Relaxed point defects in NiSi64 (R-3m)

Each is one defect in a periodic cell, named by the atoms that it adds and removes. Nearby atoms may have rearranged, and its site needn't be the most stable one. Unless it was free, the lattice is the bulk crystal's, which may come from another functional.

Zn in place of one Si atom (NiSi63Zn, charge +2, atomic moments summing to 1 μB), relaxed in r2SCAN:
65
Lattice="-7.7048 4.4484 6.3027 -7.7048 -4.4484 -6.3027 0 -8.8968 6.3027" pbc="T T T"
Si -7.701 -6.66 -3.491
Si -9.636 -3.334 -3.518
Si -5.782 -3.322 -3.498
Si -7.708 -4.436 -2.729
Si -7.721 -11.06 -0.464
Si -2.002 -1.099 -0.475
Si -9.61 -7.799 -0.374
Si -5.781 -7.798 -0.395
Si -11.523 -4.484 -0.392
Si -7.692 -4.459 -0.375
Si -3.839 -4.455 -0.405
Zn -13.331 -1.145 -0.449
Si -9.616 -1.123 -0.393
Si -5.764 -1.095 -0.391
Si -7.699 -8.892 0.442
Si -9.611 -5.587 0.408
Si -5.762 -5.573 0.395
Si -11.494 -2.307 0.431
Si -3.865 -2.256 0.442
Si -7.683 -2.243 0.417
Si -11.55 -8.892 2.743
Si -3.876 -8.897 2.725
Si -13.479 -5.552 2.727
Si -1.925 -5.542 2.73
Si -9.637 1.103 2.733
Si -5.771 1.116 2.748
Si -7.707 -8.907 2.791
Si -9.628 -5.563 2.764
Si -5.776 -5.557 2.752
Si -11.554 -2.228 2.78
Si -7.699 -2.215 2.77
Si -3.845 -2.21 2.79
Si -11.569 -6.677 3.525
Si -7.701 -6.677 3.548
Si -3.844 -6.678 3.509
Si -5.777 -3.341 3.548
Si -11.552 0 3.542
Si -7.704 0.019 3.523
Si -9.642 -10.01 3.556
Si -5.774 -9.999 3.569
Si -13.481 -3.352 3.554
Si -9.618 -3.345 3.553
Si -1.938 -3.348 3.569
Si -3.854 0.013 3.56
Si -11.571 -6.689 5.876
Si -7.708 -6.676 5.903
Si -3.858 -6.658 5.865
Si -9.637 -3.335 5.908
Si -5.784 -3.329 5.903
Si -7.684 0.029 5.876
Si -9.644 -7.805 6.687
Si -5.771 -7.786 6.695
Si -1.963 -7.767 6.736
Si -11.565 -4.46 6.679
Si -7.708 -4.452 6.671
Si -3.858 -4.448 6.679
Si -9.615 -1.101 6.681
Si -5.768 -1.101 6.683
Si -13.504 -7.732 6.771
Si -7.779 2.207 6.775
Si -7.726 -4.437 9.032
Si -9.658 -5.568 9.786
Si -5.798 -5.555 9.756
Si -7.704 -2.21 9.797
Ni -7.703 -4.462 12.514

Zn in place of one Si atom (NiSi63Zn, charge -1, atomic moments summing to 0.6 μB), loosely relaxed in r2SCAN:
65
Lattice="-7.7048 4.4484 6.3027 -7.7048 -4.4484 -6.3027 0 -8.8968 6.3027" pbc="T T T"
Si -7.706 -6.672 -3.53
Si -9.633 -3.337 -3.537
Si -5.772 -3.324 -3.532
Si -7.699 -4.441 -2.747
Si -7.642 -11.054 -0.408
Si -9.634 -7.783 -0.383
Si -5.789 -7.801 -0.39
Si -7.695 -4.452 -0.386
Si -3.834 -4.454 -0.39
Si -11.521 -4.449 -0.377
Zn -13.349 -1.144 -0.425
Si -9.64 -1.142 -0.376
Si -5.778 -1.104 -0.395
Si -2.001 -1.138 -0.441
Si -7.728 -8.877 0.426
Si -9.617 -5.574 0.404
Si -5.767 -5.568 0.395
Si -7.698 -2.222 0.405
Si -3.88 -2.238 0.431
Si -11.544 -2.265 0.45
Si -11.587 -8.919 2.733
Si -3.876 -8.907 2.732
Si -13.474 -5.556 2.734
Si -1.913 -5.552 2.749
Si -9.636 1.101 2.738
Si -5.771 1.141 2.732
Si -7.723 -8.909 2.783
Si -9.629 -5.567 2.768
Si -5.775 -5.56 2.755
Si -11.533 -2.244 2.784
Si -7.702 -2.215 2.768
Si -3.846 -2.204 2.787
Si -11.563 -6.693 3.531
Si -3.841 -6.677 3.521
Si -7.692 0.024 3.531
Si -9.661 -10.013 3.563
Si -5.788 -10.014 3.561
Si -7.701 -6.676 3.553
Si -13.48 -3.339 3.554
Si -9.619 -3.34 3.572
Si -5.776 -3.331 3.552
Si -1.925 -3.333 3.565
Si -11.556 -0.004 3.552
Si -3.859 0.028 3.564
Si -11.579 -6.704 5.892
Si -7.699 -6.676 5.912
Si -3.829 -6.675 5.879
Si -9.641 -3.34 5.918
Si -5.79 -3.329 5.911
Si -7.691 0.04 5.895
Si -13.485 -7.786 6.742
Si -9.636 -7.802 6.681
Si -5.76 -7.789 6.687
Si -1.919 -7.78 6.713
Si -11.567 -4.473 6.678
Si -7.72 -4.441 6.695
Si -3.856 -4.448 6.684
Si -9.604 -1.105 6.692
Si -5.763 -1.092 6.681
Si -7.737 2.239 6.736
Si -7.707 -4.45 9.043
Si -9.655 -5.565 9.809
Si -5.809 -5.559 9.84
Si -7.687 -2.212 9.835
Ni -7.734 -4.451 12.263

Zn in place of one Si atom (NiSi63Zn, charge +1, atomic moments summing to 0.5 μB), loosely relaxed in r2SCAN:
65
Lattice="-7.7048 4.4484 6.3027 -7.7048 -4.4484 -6.3027 0 -8.8968 6.3027" pbc="T T T"
Si -7.696 -6.65 -3.517
Si -9.632 -3.334 -3.526
Si -5.78 -3.311 -3.506
Si -7.702 -4.43 -2.733
Si -2.028 -1.081 -0.475
Si -7.652 -11.052 -0.419
Si -9.624 -7.786 -0.377
Si -5.793 -7.795 -0.394
Si -11.521 -4.483 -0.392
Si -7.695 -4.457 -0.376
Si -3.832 -4.462 -0.398
Zn -13.305 -1.099 -0.424
Si -9.625 -1.122 -0.389
Si -5.763 -1.096 -0.397
Si -7.722 -8.876 0.434
Si -9.613 -5.581 0.412
Si -5.764 -5.568 0.397
Si -11.505 -2.311 0.43
Si -3.868 -2.261 0.441
Si -7.684 -2.235 0.411
Si -11.571 -8.909 2.75
Si -3.885 -8.895 2.719
Si -13.476 -5.553 2.73
Si -1.911 -5.552 2.746
Si -9.638 1.097 2.737
Si -5.77 1.102 2.731
Si -7.719 -8.901 2.787
Si -9.636 -5.569 2.771
Si -5.775 -5.558 2.757
Si -11.556 -2.229 2.78
Si -7.703 -2.218 2.767
Si -3.842 -2.213 2.789
Si -11.573 -6.689 3.535
Si -3.839 -6.676 3.514
Si -5.779 -3.338 3.55
Si -11.559 0.003 3.545
Si -7.703 0.015 3.525
Si -9.649 -10.012 3.558
Si -5.786 -9.999 3.563
Si -7.702 -6.674 3.552
Si -13.484 -3.346 3.551
Si -9.62 -3.346 3.559
Si -1.926 -3.344 3.562
Si -3.851 0.012 3.556
Si -11.578 -6.699 5.888
Si -7.702 -6.678 5.91
Si -3.836 -6.657 5.873
Si -9.643 -3.339 5.916
Si -5.795 -3.328 5.908
Si -7.685 0.039 5.883
Si -9.641 -7.8 6.686
Si -5.758 -7.788 6.684
Si -1.937 -7.77 6.728
Si -11.575 -4.464 6.671
Si -7.713 -4.452 6.69
Si -3.865 -4.443 6.68
Si -9.603 -1.102 6.692
Si -5.768 -1.097 6.684
Si -7.762 2.234 6.74
Si -13.492 -7.772 6.77
Si -7.725 -4.447 9.059
Si -9.676 -5.568 9.786
Si -5.807 -5.595 9.788
Si -7.684 -2.213 9.832
Ni -7.724 -4.476 12.36

Zn in place of one Si atom (Ni2Si127Zn, charge -2), relaxed in r2SCAN:
130
Lattice="-7.7048 -13.3452 0 -15.4097 0 0 0 -8.8968 -12.6054" pbc="T T T"
Si -21.142 -21.108 -12.188
Si -17.34 -21.131 -12.217
Si -13.481 -21.137 -12.208
Si -9.676 -21.102 -12.184
Si -19.263 -17.789 -12.22
Si -15.42 -17.789 -12.184
Si -11.552 -17.792 -12.209
Si -7.704 -17.78 -12.177
Si -17.337 -14.46 -12.223
Si -13.482 -14.452 -12.22
Si -9.618 -14.459 -12.212
Si -5.778 -14.455 -12.216
Si -15.404 -11.171 -12.19
Si -11.541 -11.128 -12.177
Si -7.696 -11.129 -12.213
Si -3.861 -11.128 -12.18
Si -19.256 -17.799 -9.856
Si -11.591 -17.809 -9.861
Si -17.323 -14.457 -9.859
Si -13.481 -14.455 -9.861
Si -9.63 -7.785 -9.857
Si -5.781 -7.746 -9.86
Si -15.393 -17.802 -9.824
Si -7.717 -17.796 -9.817
Si -9.637 -14.462 -9.846
Si -5.772 -14.456 -9.849
Si -15.411 -11.135 -9.83
Si -11.555 -11.122 -9.817
Si -7.701 -11.112 -9.847
Si -3.851 -11.107 -9.82
Si -13.472 -7.773 -9.829
Si -1.948 -7.77 -9.823
Si -17.337 -18.917 -9.059
Si -19.25 -15.573 -9.073
Si -15.397 -15.561 -9.061
Si -11.561 -15.584 -9.068
Si -7.7 -15.563 -9.051
Si -9.618 -12.239 -9.05
Si -5.777 -12.234 -9.051
Si -15.412 -8.894 -9.079
Si -7.692 -8.886 -9.068
Si -21.182 -18.897 -9.044
Si -13.486 -18.904 -9.028
Si -9.654 -18.896 -9.034
Si -17.337 -12.242 -9.044
Si -13.482 -12.242 -9.045
Si -11.548 -8.893 -9.046
Si -3.871 -8.881 -9.034
Ni -15.453 -17.773 -6.679
Si -19.228 -15.589 -6.711
Si -11.59 -15.574 -6.704
Si -7.708 -15.572 -6.685
Si -15.371 -15.5 -6.7
Si -17.331 -12.234 -6.681
Si -13.485 -12.238 -6.681
Si -9.628 -12.235 -6.684
Si -5.778 -12.228 -6.684
Si -15.412 -8.895 -6.708
Si -11.553 -8.893 -6.682
Si -7.717 -8.865 -6.704
Si -3.829 -8.883 -6.668
Si -13.482 -5.564 -6.682
Si -9.677 -5.627 -6.699
Zn -5.688 -5.616 -6.679
Si -1.929 -5.586 -6.669
Si -21.172 -16.68 -5.926
Si -17.322 -16.69 -5.893
Si -13.478 -16.683 -5.9
Si -9.647 -16.69 -5.932
Si -19.256 -13.361 -5.926
Si -11.55 -13.359 -5.921
Si -15.419 -13.334 -5.883
Si -7.7 -13.348 -5.899
Si -17.331 -10.018 -5.919
Si -13.484 -10.008 -5.917
Si -9.615 -10.009 -5.922
Si -5.779 -9.99 -5.932
Si -15.403 -6.671 -5.918
Si -11.575 -6.671 -5.883
Si -7.707 -6.676 -5.9
Si -3.835 -6.684 -5.878
Si -19.253 -13.351 -3.563
Si -11.564 -13.349 -3.558
Si -17.335 -10.004 -3.551
Si -9.629 -9.999 -3.559
Si -5.781 -9.992 -3.569
Si -15.414 -6.677 -3.55
Si -7.727 -6.685 -3.563
Si -13.473 -3.34 -3.564
Si -5.779 -3.312 -3.564
Si -1.941 -3.342 -3.569
Si -15.408 -13.344 -3.521
Si -7.704 -13.345 -3.528
Si -13.486 -10.009 -3.548
Si -11.559 -6.673 -3.52
Si -3.837 -6.683 -3.542
Si -9.629 -3.336 -3.543
Si -21.172 -14.466 -2.774
Si -9.641 -14.47 -2.774
Si -19.269 -11.122 -2.787
Si -11.55 -11.124 -2.777
Si -7.699 -11.106 -2.772
Si -5.785 -7.772 -2.766
Si -7.694 -4.456 -2.783
Si -3.866 -4.451 -2.768
Si -15.41 -4.443 -2.789
Si -17.336 -14.466 -2.748
Si -13.477 -14.464 -2.739
Si -15.412 -11.118 -2.746
Si -17.337 -7.785 -2.741
Si -13.488 -7.787 -2.747
Si -9.624 -7.786 -2.737
Si -11.549 -4.442 -2.748
Si -19.255 -11.111 -0.427
Si -15.409 -11.112 -0.382
Si -11.573 -11.112 -0.419
Si -7.711 -11.069 -0.413
Si -17.324 -7.793 -0.394
Si -13.493 -7.789 -0.382
Si -9.637 -7.79 -0.387
Si -5.784 -7.783 -0.401
Si -15.413 -4.458 -0.43
Si -11.553 -4.448 -0.387
Si -7.703 -4.448 -0.418
Si -3.852 -4.443 -0.403
Si -13.437 -1.138 -0.413
Si -9.628 -1.112 -0.386
Si -5.775 -1.104 -0.389
Si -1.971 -1.131 -0.415
Ni 0.001 0.001 0

Zn in place of one Si atom (Ni2Si127Zn, atomic moments summing to 1.1 μB), loosely relaxed in r2SCAN:
130
Lattice="-7.7048 -13.3452 0 -15.4097 0 0 0 -8.8968 -12.6054" pbc="T T T"
Ni -15.408 -8.896 -12.603
Si -21.142 -21.11 -12.191
Si -17.339 -21.127 -12.227
Si -13.479 -21.133 -12.225
Si -9.677 -21.103 -12.189
Si -19.262 -17.795 -12.229
Si -15.417 -17.787 -12.217
Si -11.549 -17.792 -12.224
Si -7.701 -17.788 -12.174
Si -17.333 -14.452 -12.228
Si -13.486 -14.453 -12.226
Si -9.629 -14.456 -12.202
Si -5.78 -14.454 -12.208
Si -15.403 -11.168 -12.19
Si -11.546 -11.127 -12.176
Si -7.703 -11.119 -12.202
Si -3.855 -11.125 -12.173
Si -19.273 -17.794 -9.869
Si -15.405 -17.793 -9.866
Si -11.579 -17.805 -9.877
Si -17.339 -14.444 -9.868
Si -13.482 -14.448 -9.867
Si -9.636 -7.788 -9.868
Si -5.778 -7.758 -9.878
Si -7.715 -17.798 -9.816
Si -9.638 -14.46 -9.839
Si -5.784 -14.452 -9.845
Si -15.408 -11.129 -9.833
Si -11.559 -11.119 -9.819
Si -7.706 -11.11 -9.839
Si -3.853 -11.107 -9.816
Si -13.473 -7.778 -9.835
Si -1.946 -7.772 -9.831
Si -17.344 -18.908 -9.102
Si -13.495 -18.898 -9.086
Si -19.257 -15.57 -9.086
Si -15.41 -15.557 -9.101
Si -11.57 -15.585 -9.077
Si -7.707 -15.568 -9.05
Si -17.332 -12.234 -9.05
Si -9.626 -12.235 -9.052
Si -5.78 -12.229 -9.051
Si -15.413 -8.892 -9.08
Si -11.551 -8.891 -9.051
Si -7.696 -8.874 -9.077
Si -21.184 -18.905 -9.049
Si -9.654 -18.9 -9.041
Si -13.484 -12.239 -9.05
Si -3.868 -8.877 -9.043
Zn -5.657 -5.614 -6.754
Si -19.261 -15.568 -6.729
Si -11.584 -15.588 -6.715
Si -7.712 -15.566 -6.689
Si -15.417 -15.509 -6.747
Si -17.333 -12.241 -6.693
Si -13.474 -12.236 -6.692
Si -9.622 -12.236 -6.691
Si -5.782 -12.226 -6.69
Si -15.406 -8.898 -6.712
Si -11.547 -8.901 -6.693
Si -7.7 -8.86 -6.715
Si -3.843 -8.894 -6.683
Si -13.472 -5.555 -6.691
Si -9.69 -5.582 -6.75
Si -1.922 -5.57 -6.68
Ni -15.436 -17.791 -6.518
Si -21.181 -16.679 -5.919
Si -17.357 -16.665 -5.871
Si -9.641 -16.689 -5.916
Si -11.556 -13.357 -5.915
Si -19.257 -13.349 -5.918
Si -15.399 -13.326 -5.873
Si -7.699 -13.345 -5.893
Si -17.324 -10.015 -5.914
Si -13.482 -10.007 -5.912
Si -9.617 -10.001 -5.914
Si -5.776 -9.994 -5.915
Si -15.394 -6.678 -5.915
Si -11.566 -6.688 -5.873
Si -13.489 -16.671 -5.838
Si -7.711 -6.67 -5.838
Si -3.807 -6.696 -5.848
Si -11.561 -13.35 -3.558
Si -19.255 -13.348 -3.56
Si -17.329 -10.005 -3.553
Si -13.484 -10.007 -3.551
Si -9.627 -10.002 -3.557
Si -5.78 -9.998 -3.558
Si -15.407 -6.677 -3.553
Si -13.476 -3.337 -3.561
Si -1.933 -3.337 -3.559
Si -15.405 -13.353 -3.517
Si -7.703 -13.346 -3.524
Si -11.545 -6.669 -3.516
Si -7.712 -6.677 -3.509
Si -3.837 -6.678 -3.519
Si -9.635 -3.33 -3.519
Si -5.776 -3.322 -3.509
Si -21.171 -14.465 -2.772
Si -9.641 -14.465 -2.77
Si -19.261 -11.121 -2.787
Si -15.407 -11.12 -2.753
Si -11.552 -11.123 -2.783
Si -7.7 -11.108 -2.771
Si -13.48 -7.785 -2.755
Si -15.407 -4.447 -2.787
Si -17.339 -14.455 -2.741
Si -13.471 -14.453 -2.727
Si -17.327 -7.787 -2.744
Si -9.625 -7.795 -2.728
Si -5.773 -7.786 -2.744
Si -11.559 -4.442 -2.742
Si -7.705 -4.445 -2.745
Si -3.846 -4.447 -2.744
Si -19.257 -11.115 -0.431
Si -15.408 -11.115 -0.392
Si -11.568 -11.112 -0.428
Si -7.711 -11.073 -0.415
Si -17.33 -7.785 -0.396
Si -13.485 -7.786 -0.394
Si -9.625 -7.785 -0.377
Si -5.783 -7.783 -0.384
Si -15.41 -4.452 -0.43
Si -11.557 -4.445 -0.382
Si -7.709 -4.443 -0.385
Si -3.854 -4.442 -0.385
Si -13.436 -1.137 -0.414
Si -9.633 -1.112 -0.382
Si -5.773 -1.112 -0.376
Si -1.971 -1.129 -0.413
